Relaxed point defects in SrB2Se4 (Cccm)

Each is one defect in a periodic cell, named by the atoms that it adds and removes. Nearby atoms may have rearranged, and its site needn't be the most stable one. Unless it was free, the lattice is the bulk crystal's, which may come from another functional.

Se in place of one Sr atom (B16Se33Sr7, charge -2), loosely relaxed in r2SCAN:
56
Lattice="11.0807 0 0 5.5403 -10.7187 0 5.5403 0 -10.7481" pbc="T T T"
Se 15.352 -9.602 -10.702
Se 20.822 -9.591 -10.66
B 11.136 -8.054 -10.684
B 13.889 -8.114 -10.716
B 19.46 -8.066 -10.74
Se 9.745 -6.497 -10.726
Se 6.861 -1.198 -10.738
Se 15.275 -2.967 -9.337
Se 9.726 -2.618 -9.277
Se 12.527 -8.143 -9.177
Se 18.045 -7.959 -9.207
Sr 13.862 -5.496 -8.114
Sr 8.269 -5.213 -8.075
Sr 11.62 -0.018 -7.984
Se 14.953 -0.215 -7.421
Se 9.709 -7.66 -6.859
Se 12.433 -2.863 -6.888
Se 6.906 -2.534 -6.948
Se 15.266 -8.094 -6.85
Se 12.362 -9.516 -5.427
B 8.345 -7.881 -5.351
B 11.098 -7.873 -5.369
Se 15.252 -4.283 -5.393
Se 9.576 -4.205 -5.351
B 13.791 -2.8 -5.356
B 5.556 -2.731 -5.441
B 8.276 -2.575 -5.409
Se 4.056 -1.203 -5.352
Se 9.779 -1.127 -5.4
Se 18.034 -9.447 -5.261
B 13.833 -8.102 -5.322
B 16.611 -7.951 -5.287
Se 6.88 -6.379 -5.323
Se 12.574 -6.431 -5.335
B 11.041 -2.775 -5.34
Se 6.887 -2.599 -3.854
Se 15.218 -8.071 -3.753
Se 9.731 -7.936 -3.79
Se 12.433 -2.778 -3.792
Sr 11.137 -10.621 -2.694
Sr 8.273 -5.373 -2.682
Sr 13.948 -5.388 -2.673
Sr 11.096 -0.025 -2.621
Se 9.724 -2.766 -1.647
Se 4.179 -2.634 -1.63
Se 6.964 -8.098 -1.523
Se 12.523 -8.02 -1.547
Se 6.901 -4.305 -0.07
Se 12.585 -4.285 -0.084
B 8.359 -2.802 -0.07
B 11.112 -2.825 -0.08
B 5.557 -2.729 -0.072
B 2.778 -2.621 -0.075
Se 6.984 -1.216 -0.064
B 11.124 -7.995 -0.006
Se 9.694 -6.511 -0.041

Se in place of one Sr atom (B16Se33Sr7, charge -4), loosely relaxed in r2SCAN:
56
Lattice="11.0807 0 0 5.5403 -10.7187 0 5.5403 0 -10.7481" pbc="T T T"
Se 20.789 -9.511 -10.746
Se 17.975 -8.013 -9.274
Se 12.401 -7.897 -9.279
Se 9.677 -2.747 -9.293
Se 15.193 -2.688 -9.274
Sr 8.3 -5.386 -8.05
Sr 13.806 -5.335 -8.085
Se 7.945 -0.015 -8.04
Sr 10.723 0 -8.041
Se 9.662 -8.066 -6.861
Se 6.88 -2.856 -6.86
Se 12.432 -2.693 -6.857
Se 15.207 -7.959 -6.844
Se 15.153 -4.298 -5.351
B 8.262 -2.747 -5.358
Se 4.186 -1.206 -5.393
Se 12.377 -9.525 -5.252
Se 17.912 -9.522 -5.346
B 13.79 -8.055 -5.296
B 8.282 -8.031 -5.347
B 11.038 -7.981 -5.305
B 16.573 -7.914 -5.313
Se 6.93 -6.429 -5.343
Se 12.443 -6.446 -5.342
Se 9.672 -4.316 -5.342
B 5.52 -2.814 -5.35
B 11.061 -2.786 -5.289
B 13.844 -2.663 -5.319
Se 9.708 -1.239 -5.282
Se 9.631 -8.012 -3.76
Se 15.199 -7.992 -3.753
Se 6.888 -2.735 -3.777
Se 12.453 -2.698 -3.759
Sr 8.29 -5.366 -2.707
Sr 13.801 -5.352 -2.706
Sr 5.512 0 -2.711
Sr 11.033 -0.003 -2.659
Se 6.895 -8 -1.61
Se 12.437 -7.99 -1.628
Se 4.115 -2.701 -1.632
Se 9.634 -2.719 -1.626
Se 9.712 -9.492 -0.066
B 13.834 -8.036 -0.079
B 11.054 -7.928 -0.08
Se 4.076 -6.411 -0.063
Se 6.912 -4.3 -0.071
B 5.494 -2.795 -0.085
B 2.709 -2.655 -0.079
B 11.039 -2.75 -0.073
Se 1.284 -1.194 -0.103
B 8.258 -7.989 -0.023
B 5.509 -7.916 -0.048
Se 9.649 -6.408 -0.045
Se 12.456 -4.277 -0.036
B 8.276 -2.71 -0.045
Se 6.847 -1.201 -0.03

Se in place of one Sr atom (B16Se33Sr7, charge +1, atomic moments summing to 0.7 μB), relaxed in r2SCAN:
56
Lattice="11.0807 0 0 5.5403 -10.7187 0 5.5403 0 -10.7481" pbc="T T T"
B 13.853 -8.085 -10.724
Se 9.703 -6.498 -10.69
Se 12.55 -4.177 -10.746
Se 18.021 -4.167 -10.734
B 19.398 -8.056 -10.649
B 11.125 -8.002 -10.624
Se 20.811 -9.594 -10.549
Se 12.526 -8.063 -9.15
Se 17.978 -7.968 -9.161
Se 9.723 -2.66 -9.215
Se 15.254 -2.494 -9.193
Se 9.696 -10.694 -8.061
Sr 16.675 -10.712 -8.059
Sr 13.881 -5.374 -8.061
Sr 8.317 -5.314 -8.068
Se 9.722 -8.225 -6.952
Se 12.457 -2.738 -6.968
Se 6.991 -2.632 -6.982
Se 15.28 -8.051 -6.915
Se 4.194 -1.128 -5.559
B 5.594 -2.719 -5.499
B 13.864 -2.659 -5.468
Se 12.517 -9.648 -5.387
B 8.342 -8.176 -5.373
B 11.142 -8.128 -5.404
B 13.885 -8.123 -5.371
B 16.651 -8.016 -5.378
Se 7.028 -6.552 -5.397
Se 12.485 -6.561 -5.414
Se 9.694 -4.239 -5.366
Se 15.25 -4.218 -5.437
B 11.108 -2.739 -5.386
B 8.32 -2.641 -5.412
Se 9.756 -1.156 -5.378
Se 17.987 -9.632 -5.338
Se 9.737 -8.094 -3.859
Se 6.904 -2.67 -3.891
Se 12.529 -2.671 -3.875
Se 15.27 -8.039 -3.824
Sr 11.132 -10.716 -2.713
Sr 8.285 -5.369 -2.704
Sr 13.842 -5.362 -2.696
Sr 11.127 -0.02 -2.675
Se 4.183 -2.684 -1.558
Se 6.894 -8.064 -1.491
Se 12.54 -8.055 -1.5
Se 9.721 -2.637 -1.534
Se 9.754 -9.573 -0.007
B 11.097 -7.99 0.001
Se 9.676 -6.492 -0.027
B 5.557 -2.7 -0.008
B 2.792 -2.612 -0.007
B 8.33 -2.566 -0.01
B 11.13 -2.594 -0.001
Se 1.427 -1.077 0
Se 6.895 -1.096 -0.033

Se in place of one Sr atom (B16Se33Sr7, charge -1, atomic moments summing to 0.7 μB), loosely relaxed in r2SCAN:
56
Lattice="11.0807 0 0 5.5403 -10.7187 0 5.5403 0 -10.7481" pbc="T T T"
Se 15.329 -9.585 -10.698
B 13.87 -8.096 -10.682
B 19.431 -8.068 -10.672
B 16.647 -7.982 -10.731
Se 9.726 -6.505 -10.684
Se 6.873 -1.159 -10.729
Se 20.806 -9.601 -10.576
B 11.128 -8.044 -10.619
Se 15.246 -2.853 -9.271
Se 9.713 -2.634 -9.264
Se 18.006 -7.959 -9.162
Se 12.524 -8.129 -9.128
Sr 13.836 -5.469 -8.084
Sr 8.316 -5.292 -8.051
Sr 16.893 -10.711 -8.036
Se 15.124 -0.132 -7.796
Se 12.421 -2.794 -6.961
Se 6.973 -2.603 -7.005
Se 15.262 -8.086 -6.845
Se 9.706 -7.911 -6.837
Se 4.139 -1.138 -5.557
B 5.586 -2.722 -5.525
B 13.824 -2.699 -5.468
Se 12.427 -9.561 -5.367
Se 15.238 -4.225 -5.441
B 11.069 -2.744 -5.373
B 8.303 -2.616 -5.433
Se 9.761 -1.133 -5.398
Se 18.016 -9.54 -5.269
B 13.852 -8.101 -5.299
B 8.336 -8.005 -5.308
B 11.109 -7.975 -5.321
B 16.624 -7.99 -5.298
Se 6.929 -6.456 -5.32
Se 12.533 -6.474 -5.321
Se 9.643 -4.227 -5.344
Se 12.503 -2.689 -3.869
Se 6.881 -2.619 -3.909
Se 9.718 -8.004 -3.755
Se 15.246 -8.049 -3.744
Sr 11.155 -10.653 -2.676
Sr 8.274 -5.374 -2.678
Sr 13.922 -5.365 -2.67
Sr 11.085 -0.023 -2.614
Se 9.718 -2.739 -1.605
Se 4.17 -2.64 -1.612
Se 6.931 -8.092 -1.473
Se 12.528 -8.026 -1.5
Se 6.924 -4.269 -0.05
B 5.548 -2.72 -0.057
B 2.766 -2.611 -0.058
Se 9.68 -6.492 -0.013
Se 12.542 -4.248 -0.043
B 11.108 -2.753 -0.04
B 8.337 -2.734 -0.048
Se 6.954 -1.183 -0.049

Se in place of one Sr atom (B16Se33Sr7, charge -3, atomic moments summing to 0.6 μB), loosely relaxed in r2SCAN:
56
Lattice="11.0807 0 0 5.5403 -10.7187 0 5.5403 0 -10.7481" pbc="T T T"
Se 20.803 -9.565 -10.717
Se 9.636 -2.762 -9.304
Se 15.205 -2.689 -9.279
Se 17.974 -8.053 -9.239
Se 12.466 -7.948 -9.249
Sr 16.235 -10.713 -8.058
Sr 8.292 -5.406 -8.057
Sr 13.816 -5.321 -8.083
Se 7.753 -0.001 -8.063
Se 9.674 -8.042 -6.856
Se 6.939 -2.786 -6.885
Se 12.433 -2.665 -6.892
Se 15.182 -7.944 -6.832
Se 17.909 -9.519 -5.369
B 8.276 -8.024 -5.359
Se 6.914 -6.425 -5.354
Se 15.18 -4.249 -5.384
B 5.523 -2.737 -5.388
B 13.856 -2.627 -5.359
Se 4.188 -1.155 -5.423
B 11.026 -7.951 -5.283
B 13.784 -8.02 -5.261
B 16.573 -7.921 -5.321
Se 12.437 -6.418 -5.332
Se 9.683 -4.294 -5.341
B 11.081 -2.767 -5.321
B 8.287 -2.726 -5.348
Se 9.711 -1.216 -5.288
Se 12.376 -9.477 -5.165
Se 9.606 -8.001 -3.756
Se 6.884 -2.719 -3.804
Se 12.474 -2.685 -3.795
Se 15.218 -7.976 -3.748
Sr 16.57 -10.711 -2.676
Sr 8.261 -5.372 -2.692
Sr 13.83 -5.363 -2.693
Sr 5.496 -0.006 -2.697
Se 6.896 -8.015 -1.582
Se 12.465 -8.019 -1.587
Se 4.133 -2.729 -1.635
Se 9.606 -2.725 -1.629
Se 1.279 -1.244 -0.21
Se 9.719 -9.507 -0.082
B 11.08 -7.948 -0.055
Se 12.44 -4.312 -0.055
B 5.49 -2.792 -0.067
B 11.023 -2.778 -0.099
B 2.693 -2.698 -0.122
B 13.853 -8.083 -0.031
B 5.523 -7.991 -0.005
B 8.287 -8.003 -0.034
Se 4.103 -6.469 -0.005
Se 9.67 -6.427 -0.038
Se 6.903 -4.302 -0.039
B 8.27 -2.71 -0.029
Se 6.834 -1.202 -0.013

Se in place of one B atom (B15Se33Sr8, charge +3), relaxed in r2SCAN:
56
Lattice="11.0807 0 0 5.5403 -10.7187 0 5.5403 0 -10.7481" pbc="T T T"
Se 20.248 -10.084 -10.738
B 19.234 -8.262 -10.74
B 14.101 -8.061 -10.699
B 16.656 -7.955 -10.747
Se 11.204 -8.196 -10.616
Se 17.962 -8.019 -9.151
Se 9.704 -2.725 -9.21
Se 15.263 -2.665 -9.21
Se 12.94 -8.068 -8.923
Sr 16.648 -10.706 -8.018
Sr 8.193 -5.335 -7.957
Sr 13.945 -5.219 -7.975
Sr 5.504 -0.056 -7.976
Se 15.15 -8.037 -6.961
Se 9.673 -8.031 -6.941
Se 6.899 -2.663 -6.921
Se 12.479 -2.633 -6.935
Se 12.405 -9.577 -5.371
Se 17.945 -9.579 -5.371
B 8.259 -8.067 -5.405
B 13.801 -8.065 -5.391
B 11.061 -8.001 -5.408
Se 6.892 -6.491 -5.364
Se 12.435 -6.485 -5.418
Se 9.673 -4.198 -5.418
B 5.532 -2.683 -5.352
B 11.067 -2.68 -5.41
B 8.3 -2.621 -5.393
B 13.839 -2.613 -5.368
Se 9.693 -1.107 -5.421
B 16.619 -8.01 -5.331
Se 15.213 -4.193 -5.336
Se 4.157 -1.106 -5.34
Se 15.192 -8.034 -3.852
Se 9.608 -8.029 -3.845
Se 12.428 -2.653 -3.844
Se 6.934 -2.645 -3.827
Sr 11.106 -10.701 -2.75
Sr 8.388 -5.255 -2.78
Sr 13.712 -5.328 -2.834
Sr 11.011 -0.051 -2.759
Se 7.26 -8.076 -1.622
Se 12.431 -8.003 -1.584
Se 4.162 -2.74 -1.553
Se 9.726 -2.684 -1.554
Se 9.845 -9.615 -0.004
Se 3.927 -6.621 -0.021
Se 9.756 -6.418 -0.002
Se 12.547 -4.19 -0.01
Se 7.005 -4.116 -0.012
B 5.26 -3.203 -0.008
B 11.092 -2.697 -0.008
B 2.752 -2.582 -0.006
B 8.358 -2.5 -0.008
Se 1.349 -1.087 -0.006
Se 7.237 -0.779 -0.026

Se in place of one B atom (B15Se33Sr8, charge +1), loosely relaxed in r2SCAN:
56
Lattice="11.0807 0 0 5.5403 -10.7187 0 5.5403 0 -10.7481" pbc="T T T"
B 14.02 -8.179 -10.743
Se 11.114 -7.968 -10.703
Se 12.408 -1.16 -10.746
Se 17.954 -8.019 -9.167
Se 9.661 -2.687 -9.201
Se 15.203 -2.655 -9.204
Se 12.886 -8.269 -8.982
Sr 13.901 -5.312 -8.051
Sr 8.206 -5.304 -7.981
Sr 5.504 -0.04 -8.028
Sr 11.082 -0.018 -8.027
Se 9.7 -8.024 -6.951
Se 15.292 -8.011 -6.887
Se 6.914 -2.653 -6.912
Se 12.463 -2.671 -6.93
Se 12.465 -9.579 -5.405
Se 18.006 -9.584 -5.353
B 8.333 -8.074 -5.376
B 13.878 -8.069 -5.374
B 11.109 -8 -5.428
Se 12.506 -6.491 -5.429
Se 9.669 -4.208 -5.376
Se 15.209 -4.209 -5.379
B 5.534 -2.703 -5.363
B 11.074 -2.701 -5.388
B 8.303 -2.626 -5.368
B 13.842 -2.627 -5.383
Se 4.169 -1.12 -5.365
Se 9.709 -1.117 -5.38
B 16.652 -8.001 -5.316
Se 6.968 -6.493 -5.314
Se 9.737 -8.028 -3.852
Se 15.239 -8.031 -3.798
Se 6.921 -2.684 -3.821
Se 12.45 -2.658 -3.839
Sr 13.757 -5.314 -2.775
Sr 8.373 -5.319 -2.698
Sr 5.563 -0.036 -2.73
Sr 11.056 -0.045 -2.722
Se 7.296 -8.236 -1.719
Se 12.415 -8.021 -1.593
Se 4.122 -2.69 -1.55
Se 9.662 -2.655 -1.547
Se 9.851 -9.67 -0.013
Se 14.959 -9.717 -0.018
B 11.094 -8.004 -0.005
B 13.706 -8.021 -0.009
Se 9.685 -6.505 0
Se 3.759 -6.276 -0.017
Se 6.924 -4.253 -0.007
Se 12.433 -4.2 -0.005
B 5.493 -2.753 -0.003
B 8.276 -2.656 0.001
B 11.042 -2.675 -0.004
B 2.739 -2.635 0
Se 1.332 -1.107 -0.001

Se in place of one B atom (B15Se33Sr8, charge +2, atomic moments summing to 0.7 μB), relaxed in r2SCAN:
56
Lattice="11.0807 0 0 5.5403 -10.7187 0 5.5403 0 -10.7481" pbc="T T T"
Se 20.307 -9.951 -10.745
B 14.028 -8.159 -10.725
Se 11.19 -7.91 -10.645
Se 17.91 -8.023 -9.162
Se 9.68 -2.737 -9.207
Se 15.245 -2.652 -9.202
Se 12.934 -8.229 -8.937
Sr 16.669 -10.702 -8.014
Sr 8.164 -5.356 -7.957
Sr 13.936 -5.313 -8.011
Sr 5.51 -0.018 -8.024
Se 9.682 -8.033 -6.948
Se 15.272 -8.017 -6.889
Se 6.909 -2.656 -6.92
Se 12.485 -2.66 -6.937
Se 12.453 -9.581 -5.399
B 8.306 -8.073 -5.375
B 13.856 -8.067 -5.377
B 11.089 -8.011 -5.424
Se 12.473 -6.495 -5.44
Se 9.679 -4.205 -5.407
Se 15.216 -4.205 -5.353
B 5.54 -2.697 -5.356
B 11.078 -2.691 -5.406
B 8.309 -2.627 -5.388
B 13.849 -2.623 -5.374
Se 4.174 -1.116 -5.351
Se 9.708 -1.114 -5.411
Se 17.99 -9.586 -5.336
B 16.633 -8.01 -5.311
Se 6.94 -6.494 -5.316
Se 9.702 -8.037 -3.852
Se 15.215 -8.031 -3.8
Se 6.94 -2.673 -3.825
Se 12.442 -2.652 -3.843
Sr 11.135 -10.717 -2.751
Sr 13.694 -5.351 -2.822
Sr 8.398 -5.315 -2.746
Sr 11.031 -0.021 -2.722
Se 7.261 -8.162 -1.69
Se 12.374 -8.028 -1.601
Se 4.139 -2.752 -1.55
Se 9.71 -2.663 -1.557
Se 9.823 -9.678 -0.02
B 13.658 -8.177 -0.008
B 11.064 -7.998 -0.009
Se 9.68 -6.485 -0.002
Se 3.72 -6.446 -0.039
Se 12.474 -4.194 -0.007
Se 7.004 -4.074 -0.009
B 5.244 -3.197 -0.004
B 11.073 -2.679 -0.006
B 2.718 -2.61 -0.003
B 8.352 -2.45 -0.005
Se 1.353 -1.091 -0.004
Se 7.283 -0.707 -0.014

Sr in place of one Se atom (B16Se31Sr9, charge +2), loosely relaxed in r2SCAN:
56
Lattice="11.0807 0 0 5.5403 -10.7187 0 5.5403 0 -10.7481" pbc="T T T"
Se 14.993 -9.543 -10.66
Se 20.975 -9.52 -10.659
B 16.429 -8.001 -10.652
Se 9.899 -6.503 -10.681
Se 14.875 -6.511 -10.653
Se 17.956 -4.261 -10.658
B 16.525 -2.717 -10.708
B 8.228 -2.644 -10.695
Se 6.811 -1.153 -10.712
B 19.476 -8.036 -10.646
Se 15.099 -2.687 -9.188
Se 9.646 -2.65 -9.192
Se 17.944 -7.981 -9.123
Sr 12.419 -6.302 -8.482
Sr 8.588 -5.325 -8.06
Sr 11.059 -0.059 -8.07
Sr 16.21 -5.33 -8.031
Sr 5.421 -0.141 -8.016
Se 9.735 -8.077 -6.99
Se 15.122 -8.101 -6.976
Se 12.405 -2.86 -6.961
Se 6.856 -2.779 -6.925
Se 6.899 -6.496 -5.47
Se 12.387 -9.625 -5.385
Se 17.946 -9.579 -5.447
B 8.274 -8.081 -5.444
B 13.786 -8.107 -5.377
B 11.052 -8.03 -5.367
B 16.561 -8.029 -5.427
Se 12.446 -6.512 -5.365
B 11.037 -2.779 -5.409
B 8.26 -2.701 -5.365
B 13.764 -2.732 -5.411
Se 4.094 -1.21 -5.37
Se 9.664 -1.195 -5.423
Se 9.62 -4.284 -5.337
Se 15.152 -4.294 -5.305
B 5.47 -2.773 -5.328
Se 15.188 -8.064 -3.871
Se 9.633 -8.034 -3.88
Se 12.395 -2.734 -3.852
Se 6.874 -2.676 -3.822
Sr 10.942 -10.706 -2.658
Sr 8.258 -5.348 -2.718
Sr 10.987 -0.069 -2.726
Sr 13.795 -5.394 -2.623
Se 6.888 -8.088 -1.908
Se 4.027 -2.677 -1.529
Se 9.64 -2.716 -1.529
Se 12.413 -8.029 -1.39
B 5.938 -8.06 -0.104
B 7.829 -8.095 -0.092
Se 6.85 -4.207 -0.071
B 5.448 -2.694 -0.03
B 8.22 -2.656 -0.021
Se 6.822 -1.129 -0.042

Sr in place of one Se atom (B16Se31Sr9, charge +4), relaxed in r2SCAN:
56
Lattice="11.0807 0 0 5.5403 -10.7187 0 5.5403 0 -10.7481" pbc="T T T"
Se 20.756 -9.584 -10.726
B 16.607 -8.031 -10.714
Se 9.683 -6.479 -10.725
Se 17.927 -4.298 -10.653
B 8.247 -2.721 -10.679
B 16.546 -2.723 -10.701
Se 6.862 -1.185 -10.673
B 19.319 -8.061 -10.641
Se 9.695 -2.791 -9.158
Se 15.107 -2.658 -9.195
Se 17.924 -8.036 -9.119
Sr 8.253 -5.371 -8.001
Sr 11.707 -5.318 -8.031
Sr 15.951 -5.348 -7.956
Sr 5.458 -0.115 -7.976
Sr 11.066 -0.085 -8.028
Se 15.152 -8.16 -6.958
Se 9.732 -8.015 -6.995
Se 6.839 -2.784 -6.936
Se 12.514 -2.644 -6.908
Se 12.392 -9.621 -5.399
Se 17.99 -9.608 -5.425
B 8.283 -8.079 -5.447
B 13.82 -8.144 -5.38
B 16.57 -8.092 -5.418
B 11.064 -8.021 -5.368
Se 6.864 -6.518 -5.428
Se 9.701 -4.286 -5.448
B 8.288 -2.712 -5.425
B 11.069 -2.713 -5.405
Se 9.661 -1.185 -5.436
Se 12.498 -6.538 -5.339
B 5.51 -2.775 -5.304
B 13.834 -2.67 -5.318
Se 4.166 -1.181 -5.316
Se 15.163 -4.263 -5.23
Se 9.634 -8.052 -3.88
Se 15.215 -8.112 -3.852
Se 6.955 -2.728 -3.842
Se 12.401 -2.726 -3.827
Sr 8.296 -5.342 -2.811
Sr 11.057 -0.126 -2.768
Sr 13.731 -5.374 -2.669
Sr 5.569 -0.085 -2.745
Se 6.874 -8.108 -1.511
Se 12.461 -8.066 -1.473
Se 4.043 -2.737 -1.51
Se 9.67 -2.716 -1.53
B 8.522 -8.114 -0.384
B 5.244 -8.048 -0.367
Se 9.597 -6.524 -0.057
Se 6.918 -4.294 -0.103
Se 9.678 -9.622 -0.048
B 5.476 -2.795 -0.042
B 8.242 -2.684 -0.033
Se 6.81 -1.201 -0.028

Sr in place of one Se atom (B16Se31Sr9, charge +3, atomic moments summing to 0.5 μB), relaxed in r2SCAN:
56
Lattice="11.0807 0 0 5.5403 -10.7187 0 5.5403 0 -10.7481" pbc="T T T"
B 11.014 -7.991 -10.671
B 16.62 -8.017 -10.703
Se 9.663 -6.448 -10.68
Se 17.928 -4.27 -10.664
B 8.25 -2.688 -10.685
B 16.544 -2.706 -10.714
Se 6.857 -1.162 -10.685
Se 20.793 -9.553 -10.638
B 19.371 -8.056 -10.636
Se 9.697 -2.745 -9.18
Se 15.106 -2.665 -9.206
Se 17.935 -8.014 -9.109
Sr 11.837 -5.776 -8.28
Sr 8.327 -5.326 -8.028
Sr 16.015 -5.341 -7.969
Sr 5.434 -0.069 -8.036
Sr 11.123 -0.119 -8.021
Se 15.138 -8.158 -6.964
Se 9.705 -8.025 -6.979
Se 6.833 -2.762 -6.95
Se 12.46 -2.84 -6.959
Se 12.375 -9.621 -5.406
Se 17.967 -9.6 -5.405
B 8.264 -8.073 -5.43
B 13.802 -8.137 -5.38
B 16.552 -8.076 -5.415
B 11.047 -8.02 -5.362
Se 6.856 -6.511 -5.437
Se 9.652 -4.31 -5.422
B 11.053 -2.782 -5.425
B 8.277 -2.716 -5.425
B 13.796 -2.724 -5.378
Se 4.115 -1.204 -5.381
Se 9.681 -1.213 -5.443
Se 12.476 -6.531 -5.346
B 5.485 -2.77 -5.333
Se 15.165 -4.286 -5.245
Se 15.195 -8.092 -3.852
Se 9.62 -8.046 -3.868
Se 6.92 -2.701 -3.857
Se 12.391 -2.728 -3.857
Sr 8.254 -5.343 -2.794
Sr 5.519 -0.06 -2.756
Sr 11.026 -0.062 -2.701
Sr 13.754 -5.381 -2.637
Se 12.473 -8.064 -1.458
Se 4.037 -2.701 -1.527
Se 9.666 -2.702 -1.546
Se 6.835 -8.047 -1.448
B 8.518 -8.098 -0.426
Se 6.904 -4.25 -0.13
B 5.474 -2.751 -0.055
Se 6.821 -1.163 -0.053
Se 9.687 -9.601 -0.039
Se 9.605 -6.508 -0.046
B 8.241 -2.66 -0.046

Sr in place of one Se atom (B16Se31Sr9, charge +1, atomic moments summing to 0.5 μB), relaxed in r2SCAN:
56
Lattice="11.0807 0 0 5.5403 -10.7187 0 5.5403 0 -10.7481" pbc="T T T"
Se 15.19 -9.678 -10.694
B 16.544 -8.077 -10.67
Se 14.929 -6.656 -10.653
Se 9.502 -6.141 -10.666
B 8.192 -2.665 -10.676
B 16.49 -2.672 -10.688
Se 6.817 -1.141 -10.677
Se 21.115 -9.376 -10.61
B 19.534 -7.868 -10.642
Se 17.847 -4.227 -10.635
Se 9.625 -2.655 -9.178
Se 15.046 -2.632 -9.174
Se 17.976 -8.008 -9.117
Sr 12.091 -6.499 -8.815
Sr 8.484 -5.278 -8.01
Sr 16.06 -5.344 -8.034
Sr 5.412 -0.13 -8.019
Sr 11.096 -0.077 -8.039
Se 15.186 -8.151 -6.978
Se 9.684 -8.069 -7.014
Se 6.83 -2.759 -6.89
Se 12.391 -2.812 -6.917
Se 12.489 -6.508 -5.559
B 11.071 -8 -5.454
Se 12.389 -9.614 -5.44
Se 17.972 -9.589 -5.405
B 8.284 -8.072 -5.424
B 13.807 -8.112 -5.434
B 16.57 -8.054 -5.406
Se 6.888 -6.501 -5.435
B 11.022 -2.742 -5.373
B 13.75 -2.699 -5.374
Se 4.09 -1.184 -5.355
Se 9.643 -1.167 -5.39
Se 9.61 -4.257 -5.311
Se 15.136 -4.266 -5.269
B 5.456 -2.756 -5.294
B 8.247 -2.681 -5.333
Se 15.167 -8.055 -3.877
Se 9.709 -7.985 -3.915
Se 6.862 -2.677 -3.788
Se 12.379 -2.7 -3.815
Sr 10.968 -10.7 -2.69
Sr 8.26 -5.372 -2.676
Sr 10.987 -0.021 -2.661
Sr 13.73 -5.383 -2.613
Se 7.04 -8.177 -1.957
Se 3.991 -2.669 -1.521
Se 9.609 -2.661 -1.522
Se 12.493 -8.071 -1.41
B 6.32 -8.419 -0.081
B 8.022 -8.348 -0.091
Se 6.838 -4.19 -0.083
B 5.415 -2.692 -0.027
B 8.187 -2.63 -0.021
Se 6.79 -1.118 -0.036

Sr in place of one Se atom (B16Se31Sr9, charge -1, atomic moments summing to 0.5 μB), relaxed in r2SCAN:
56
Lattice="11.0807 0 0 5.5403 -10.7187 0 5.5403 0 -10.7481" pbc="T T T"
Se 15.163 -9.721 -10.745
B 16.698 -8.314 -10.746
B 13.953 -8.036 -10.747
B 11.186 -7.854 -10.746
Se 15.499 -6.638 -10.739
Se 9.598 -6.501 -10.747
Se 12.274 -3.897 -10.747
Sr 13.346 -0.873 -10.73
Se 18.108 -8.431 -9.197
Se 12.539 -7.904 -9.196
Se 9.578 -2.615 -9.183
Se 15.281 -2.648 -9.166
Sr 13.917 -5.263 -8.276
Sr 8.29 -5.334 -8.058
Sr 11.211 -10.642 -8.016
Sr 10.727 -0.029 -7.986
Se 12.372 -2.643 -6.971
Se 9.707 -7.992 -6.929
Se 15.214 -7.972 -6.929
Se 6.908 -2.652 -6.89
Se 4.124 -1.095 -5.481
Se 17.967 -9.539 -5.419
B 8.302 -8.022 -5.387
B 13.843 -8.024 -5.363
B 11.077 -7.943 -5.363
B 16.617 -7.941 -5.391
Se 6.949 -6.436 -5.364
Se 12.488 -6.439 -5.388
Se 15.143 -4.195 -5.425
B 5.478 -2.691 -5.384
B 11.022 -2.689 -5.367
B 13.784 -2.605 -5.445
Se 12.426 -9.54 -5.329
Se 9.603 -4.195 -5.316
B 8.244 -2.61 -5.306
Se 9.657 -1.098 -5.277
Se 12.446 -2.645 -3.86
Se 9.674 -7.969 -3.824
Se 15.246 -7.992 -3.82
Se 6.827 -2.647 -3.784
Sr 5.186 -0.047 -2.758
Sr 16.749 -10.647 -2.742
Sr 13.834 -5.347 -2.691
Sr 8.383 -5.267 -2.465
Se 12.568 -8.425 -1.555
Se 4.037 -2.629 -1.575
Se 9.736 -2.638 -1.593
Se 7.003 -7.898 -1.547
Se 15.522 -9.575 -0.007
B 13.938 -8.21 -0.003
Se 12.451 -4.208 -0.001
B 8.7 -3.656 -0.007
B 2.717 -2.62 -0.002
B 11.091 -2.636 -0.01
B 5.419 -2.233 -0.014
Se 1.344 -1.063 -0.013

B in place of one Se atom (B17Se31Sr8, charge +1), loosely relaxed in r2SCAN:
56
Lattice="11.0807 0 0 5.5403 -10.7187 0 5.5403 0 -10.7481" pbc="T T T"
Se 15.237 -6.489 -10.746
B 8.309 -2.585 -10.747
Se 18 -8.103 -9.196
Se 12.468 -8.006 -9.209
Se 9.671 -2.615 -9.185
Se 15.321 -2.621 -9.199
Sr 13.846 -5.339 -8.058
Sr 16.522 -10.67 -8.014
Sr 11.126 -10.633 -8.029
Sr 8.297 -5.352 -8.045
Se 12.456 -2.629 -6.954
Se 9.703 -7.995 -6.927
Se 15.227 -7.991 -6.919
Se 6.939 -2.636 -6.906
Se 12.441 -9.542 -5.358
Se 17.978 -9.542 -5.397
B 8.307 -8.036 -5.39
B 11.079 -7.956 -5.377
B 13.849 -8.034 -5.364
B 16.618 -7.954 -5.375
Se 6.948 -6.45 -5.377
Se 12.488 -6.45 -5.373
Se 9.667 -4.18 -5.366
Se 15.206 -4.18 -5.392
B 5.536 -2.674 -5.371
B 11.076 -2.672 -5.384
B 8.304 -2.601 -5.351
B 13.845 -2.599 -5.405
Se 4.174 -1.092 -5.403
Se 9.711 -1.091 -5.347
Se 12.468 -2.636 -3.851
Se 9.682 -7.995 -3.836
Se 15.238 -7.997 -3.824
Se 6.911 -2.636 -3.802
Sr 10.99 -10.682 -2.74
Sr 16.671 -10.642 -2.724
Sr 13.842 -5.36 -2.708
Sr 8.319 -5.347 -2.696
Se 12.462 -8.107 -1.554
Se 4.131 -2.626 -1.562
Se 9.789 -2.621 -1.566
Se 6.93 -8.01 -1.543
Se 9.721 -9.596 -0.008
Se 15.282 -9.611 -0.001
B 8.319 -8.057 -0.003
B 13.835 -8.138 -0.002
B 5.528 -7.993 -0.001
B 11.084 -8.02 0
Se 4.059 -6.533 -0.004
Se 6.674 -4.563 -0.002
Se 12.529 -4.191 -0.002
B 5.407 -2.821 -0.004
B 11.183 -2.669 -0.007
B 7.007 -2.582 -0.006
B 8.599 -2.449 -0.008
Se 1.39 -1.065 0
